Relaxed surfaces of Si3N4 (P63/m)

Miller indices refer to the conventional cell with roughly a = 7.6 Å, c = 2.9 Å. A slab's termination, or an adsorbate's site, needn't be the most stable one. Unless it was free, the lattice is the bulk crystal's, which may come from another functional.

A (11-20) slab (24 N and 18 Si atoms), relaxed in r2SCAN+rVV10:
42
Lattice="2.9035 0 0 0 13.1585 0 0 0 25.1156" pbc="T T F"
N 2.178 1.463 7.095
Si 2.178 13.045 7.249
N 0.726 12.053 7.272
Si 2.178 2.859 8.025
N 0.726 3.901 7.975
N 0.726 8.885 8.275
Si 0.726 10.674 8.439
N 2.178 6.35 8.914
Si 2.178 8.127 8.971
Si 0.726 5.312 9.084
N 2.178 11.007 9.305
N 2.178 2.269 9.701
Si 0.726 2.714 10.499
N 0.726 4.479 10.613
N 2.178 8.667 10.654
Si 2.178 10.368 10.941
N 0.726 10.917 11.706
N 0.726 2.016 12.079
N 0.726 6.779 12.149
Si 2.178 7.696 12.069
Si 0.726 5.051 12.223
Si 2.178 1.528 12.893
N 2.178 4.563 13.036
Si 0.726 12.042 13.046
N 2.178 12.958 12.967
N 2.178 8.821 13.41
Si 0.726 9.37 14.174
N 2.178 2.1 14.503
N 0.726 11.071 14.461
Si 2.178 3.865 14.616
N 0.726 4.31 15.415
N 0.726 8.73 15.811
Si 2.178 1.267 16.032
Si 0.726 11.61 16.145
N 0.726 0.229 16.202
Si 2.178 9.064 16.676
N 2.178 10.853 16.84
N 2.178 2.678 17.14
Si 0.726 3.72 17.09
N 2.178 7.684 17.844
Si 0.726 6.693 17.867
N 0.726 5.116 18.02

A (11-20) slab (24 N and 18 Si atoms), relaxed in r2SCAN+rVV10 with the first 16 atoms held:
42
Lattice="2.9035 0 0 0 13.1585 0 0 0 26.17" pbc="T T F"
Si 0.726 11.639 10.878
Si 2.178 8.099 11.494
Si 0.726 5.427 11.706
N 2.178 6.376 11.678
N 2.178 11.189 11.713
N 2.178 2.173 12.065
Si 0.726 2.672 12.873
N 0.726 4.386 13.085
N 2.178 8.772 13.085
Si 2.178 10.487 13.297
N 0.726 10.985 14.105
N 0.726 1.97 14.457
N 0.726 6.783 14.492
Si 2.178 7.731 14.464
Si 0.726 5.059 14.676
Si 2.178 1.52 15.292
N 0.726 2.093 6.859
Si 2.178 1.631 7.402
N 2.178 12.938 7.722
Si 0.726 12.206 8.199
N 2.178 8.808 8.295
Si 0.726 9.118 8.971
N 2.178 2.105 9.27
N 0.726 11.008 9.312
Si 2.178 3.608 9.864
N 0.726 4.402 10.257
N 0.726 0.201 10.696
Si 2.178 1.112 10.653
N 0.726 8.563 10.724
N 2.178 4.596 15.446
Si 0.726 12.047 15.517
N 2.178 12.957 15.474
N 2.178 8.757 15.913
Si 0.726 9.55 16.306
N 2.178 2.151 16.858
N 0.726 11.054 16.9
Si 2.178 4.04 17.199
N 0.726 4.351 17.875
Si 2.178 0.952 17.971
N 0.726 0.22 18.447
Si 0.726 11.528 18.768
N 2.178 11.066 19.311

A (12-30) slab (40 N and 30 Si atoms), relaxed in r2SCAN+rVV10:
70
Lattice="2.9035 0 0 0 20.0999 0 0 0 25.3247" pbc="T T F"
N 0.726 19.886 6.731
Si 2.178 0.774 6.805
N 2.178 2.346 6.802
N 2.178 9.814 6.948
N 0.726 16.727 7.168
N 2.178 14.158 7.552
Si 0.726 9.939 7.658
Si 2.178 15.921 7.73
Si 0.726 18.434 7.718
Si 2.178 3.401 8.098
Si 0.726 13.339 8.103
N 0.726 4.382 8.295
N 0.726 11.726 8.469
N 2.178 18.556 8.64
N 0.726 8.968 9.255
N 2.178 16.015 9.466
N 2.178 2.357 9.575
Si 0.726 5.491 9.68
N 2.178 6.491 9.74
Si 2.178 8.274 9.864
Si 0.726 11.825 10.147
N 0.726 13.717 10.083
Si 2.178 17.608 10.122
Si 0.726 2.621 10.474
Si 2.178 14.675 10.503
N 0.726 4.299 10.97
N 2.178 11.379 10.967
N 0.726 17.881 10.977
N 2.178 8.642 11.646
N 0.726 1.625 11.902
N 2.178 15.233 12.121
Si 2.178 10.228 12.274
Si 0.726 4.66 12.629
N 0.726 6.401 12.625
Si 0.726 18.539 12.604
Si 2.178 1.083 12.696
Si 2.178 7.304 12.721
N 2.178 19.442 12.7
Si 0.726 15.615 13.051
N 0.726 10.609 13.204
N 2.178 4.118 13.423
N 0.726 17.2 13.678
N 2.178 7.962 14.348
N 2.178 1.443 14.355
N 0.726 14.464 14.358
Si 0.726 11.167 14.822
Si 2.178 3.122 14.851
Si 0.726 8.235 15.202
N 2.178 12.126 15.241
Si 2.178 14.017 15.178
Si 0.726 17.568 15.461
Si 2.178 0.252 15.644
N 0.726 19.352 15.584
N 0.726 3.385 15.75
N 0.726 9.827 15.859
N 2.178 16.875 16.07
N 0.726 7.287 16.684
N 2.178 14.117 16.855
N 2.178 1.361 17.029
Si 0.726 2.342 17.227
Si 2.178 12.504 17.222
Si 2.178 7.408 17.606
Si 0.726 9.922 17.595
Si 2.178 15.903 17.667
N 0.726 11.685 17.772
N 2.178 9.116 18.157
N 0.726 16.029 18.377
N 0.726 3.397 18.523
Si 0.726 4.969 18.519
N 2.178 5.957 18.594

A (10-10) slab (32 N and 24 Si atoms), relaxed in r2SCAN+rVV10 with the first 16 atoms held:
56
Lattice="5.8069 0 0 2.9035 7.597 0 0 0 26.5104" pbc="T T F"
Si 3.629 4.011 11.919
Si 6.533 4.011 11.919
N 2.178 0 12.398
N 5.081 0 12.398
N 2.178 4.818 12.418
N 5.081 4.818 12.418
N 3.629 2.426 12.621
N 6.533 2.426 12.621
Si 2.178 1.591 13.071
Si 5.081 1.591 13.071
Si 5.081 6.218 13.439
Si 7.984 6.218 13.439
N 3.629 6.19 14.388
N 6.533 6.19 14.388
N 2.178 1.407 14.794
N 5.081 1.407 14.794
Si 2.295 3.531 7.268
Si 4.964 3.531 7.268
N 6.533 2.753 7.689
N 3.629 2.58 7.893
N 2.192 5.03 8.218
N 5.067 5.03 8.218
Si 6.533 5.152 9.146
Si 3.629 5.166 9.176
Si 6.533 2.243 9.45
Si 3.629 2.214 9.575
N 2.157 1.362 9.916
N 5.102 1.362 9.916
N 6.533 6.581 10.139
N 3.629 3.797 10.25
N 6.533 3.785 10.221
N 3.629 6.579 10.157
Si 5.078 7.388 10.664
Si 7.988 7.388 10.664
Si 3.629 1.263 15.73
Si 0.726 1.4 15.764
Si 6.533 5.934 16.111
Si 3.629 6.003 16.102
N 0.726 0.011 16.708
N 2.195 5.245 16.719
N 5.064 5.245 16.719
N 6.533 7.506 16.739
N 3.629 2.463 16.938
N 6.533 2.592 17.187
Si 2.279 2.495 18.01
Si 4.979 2.495 18.01
Si 0.726 0.228 18.424
Si 3.629 0.081 18.464
Si 2.265 5.284 18.502
Si 4.993 5.284 18.502
N 2.208 0.977 18.878
N 5.051 0.977 18.878
N 6.533 5.962 18.988
N 3.629 6.222 18.973
N 2.844 3.753 19.074
N 4.414 3.753 19.074

A (10-10) slab (16 N and 12 Si atoms), relaxed in r2SCAN+rVV10:
28
Lattice="2.9035 0 0 0 7.597 0 0 0 25.6424" pbc="T T F"
N 0.726 6.212 7.188
N 0.726 3.34 7.345
Si 2.178 6.885 7.703
N 2.178 0.933 7.947
Si 0.726 1.931 8.16
Si 0.726 4.714 8.17
N 2.178 5.276 9.138
N 0.726 2.291 9.879
Si 2.178 2.375 10.778
Si 2.178 5.409 10.924
N 0.726 6.253 11.379
N 2.178 3.861 11.679
N 2.178 1 11.826
Si 0.726 0.167 12.246
Si 2.178 3.632 13.397
N 0.726 2.799 13.816
N 0.726 7.534 13.963
N 2.178 5.142 14.264
Si 0.726 5.986 14.718
Si 0.726 1.423 14.865
N 2.178 1.508 15.764
N 0.726 6.119 16.504
Si 2.178 1.868 17.482
Si 2.178 6.682 17.473
N 0.726 2.866 17.695
Si 0.726 4.511 17.94
N 2.178 0.459 18.297
N 2.178 5.183 18.454

A (11-20) slab (40 N and 30 Si atoms), relaxed in r2SCAN+rVV10 with the first 28 atoms held:
70
Lattice="2.9035 0 0 0 13.1585 0 0 0 32.7126" pbc="T T F"
Si 2.178 1.52 12.866
N 2.178 4.609 13.085
Si 0.726 12.007 13.078
N 2.178 12.955 13.05
N 2.178 8.752 13.437
Si 0.726 9.251 14.245
N 2.178 2.193 14.457
N 0.726 10.965 14.457
Si 2.178 3.908 14.67
N 0.726 4.406 15.477
Si 2.178 1.152 15.836
N 0.726 8.549 15.829
N 0.726 0.203 15.864
Si 0.726 11.639 16.048
Si 2.178 8.099 16.664
N 2.178 6.376 16.849
Si 0.726 5.427 16.877
N 2.178 11.189 16.884
N 2.178 2.173 17.236
Si 0.726 2.672 18.043
N 0.726 4.386 18.256
N 2.178 8.772 18.256
Si 2.178 10.487 18.468
N 0.726 10.985 19.275
N 0.726 1.97 19.628
Si 2.178 7.731 19.634
N 0.726 6.783 19.662
Si 0.726 5.059 19.847
N 2.178 1.478 7.082
Si 2.178 13.06 7.241
N 0.726 12.068 7.266
Si 2.178 2.871 8.017
N 0.726 3.914 7.983
N 0.726 8.893 8.275
Si 0.726 10.685 8.435
N 2.178 6.357 8.934
Si 2.178 8.139 8.977
Si 0.726 5.32 9.104
N 2.178 11.02 9.298
N 2.178 2.269 9.687
Si 0.726 2.712 10.483
N 0.726 4.469 10.632
N 2.178 8.686 10.657
Si 2.178 10.385 10.939
N 0.726 10.945 11.695
N 0.726 1.982 12.05
N 0.726 6.778 12.105
Si 2.178 7.696 12.06
Si 0.726 5.062 12.239
Si 2.178 1.517 20.474
N 2.178 12.959 20.608
N 2.178 4.597 20.663
Si 0.726 12.042 20.653
N 2.178 8.793 21.017
Si 0.726 9.352 21.774
N 2.178 2.111 22.081
N 0.726 11.052 22.056
Si 2.178 3.868 22.229
N 0.726 4.31 23.026
N 0.726 8.718 23.415
Si 2.178 1.259 23.609
Si 0.726 11.599 23.735
N 0.726 0.222 23.778
Si 2.178 9.053 24.278
N 2.178 10.845 24.437
N 2.178 2.665 24.73
Si 0.726 3.708 24.695
N 2.178 7.67 25.447
Si 0.726 6.678 25.472
N 0.726 5.101 25.63
